Relaxed structures from a DFT study of the reaction Ni(CO)4* → Ni(CO)3* + CO* on Al/Ni-terminated NiAl(110) precovered with 5.3 CH3 per nm²

They can include metastable forms and reference structures, such as a clean host or a free molecule. Learned potentials proposed many of the starting structures, and made any amorphous part.

A slab (Al32C5H15Ni32), relaxed in rev-vdW-DF2 with the first 32 atoms held:
84
Lattice="9.9787 0 0 -3.3262 9.408 0 0 0 25" pbc="T T F"
Ni 0 0 6
Al 2.495 0 6
Ni 4.989 0 6
Al 7.484 0 6
Al -0.832 2.352 6
Ni 1.663 2.352 6
Al 4.158 2.352 6
Ni 6.652 2.352 6
Ni -1.663 4.704 6
Al 0.832 4.704 6
Ni 3.326 4.704 6
Al 5.821 4.704 6
Al -2.495 7.056 6
Ni 0 7.056 6
Al 2.495 7.056 6
Ni 4.989 7.056 6
Al 0.832 1.176 8.037
Ni 3.326 1.176 8.037
Al 5.821 1.176 8.037
Ni 8.316 1.176 8.037
Ni 0 3.528 8.037
Al 2.495 3.528 8.037
Ni 4.989 3.528 8.037
Al 7.484 3.528 8.037
Al -0.832 5.88 8.037
Ni 1.663 5.88 8.037
Al 4.158 5.88 8.037
Ni 6.653 5.88 8.037
Ni -1.663 8.232 8.037
Al 0.832 8.232 8.037
Ni 3.326 8.232 8.037
Al 5.821 8.232 8.037
Ni -0.003 0.009 10.017
Al 2.473 0.016 10.008
Ni 4.967 0.024 10.048
Al 7.461 0.006 10.038
Al 9.121 2.342 10.001
Ni 6.622 2.364 10.015
Al 5.81 4.71 10.007
Al 2.48 7.087 9.992
Ni 4.966 7.067 10.022
Ni 1.667 2.372 10.113
Al 4.134 2.378 10.124
Ni -1.674 4.74 10.104
Al 0.823 4.733 10.121
Ni 3.289 4.707 10.126
Ni -0.041 7.056 10.129
Al 7.473 7.061 10.105
Ni -0.07 3.428 11.905
Ni 3.283 1.085 12.009
Ni 8.287 1.144 11.959
Ni 5.082 3.591 12.015
Ni 6.61 5.813 11.996
Al 4.195 5.905 12.03
Ni 1.78 6.019 11.97
Al 0.864 8.249 12.041
Ni 3.35 8.244 11.996
Ni -1.628 8.308 12
Al 0.753 1.175 12.107
Al 5.807 1.215 12.117
Al 7.522 3.445 12.067
Al 5.818 8.244 12.07
Al 2.459 3.552 12.31
Al -0.846 5.855 12.336
C 1.972 0.315 13.704
C 5.313 5.117 13.702
C 1.961 7.423 13.704
H 2.949 0.71 14.061
H 5.254 4.07 14.072
H 6.277 5.533 14.063
H 1.91 6.373 14.059
H 2.925 7.847 14.057
H -1.425 8.67 14.056
H 1.205 0.864 14.289
H 4.534 5.669 14.268
H 1.18 7.958 14.284
C 2.385 3.549 14.352
C -0.806 5.715 14.373
H 1.398 3.21 14.706
H 0.07 5.149 14.724
H -1.7 5.185 14.736
H 3.151 2.875 14.767
H 2.558 4.548 14.779
H -0.791 6.706 14.856
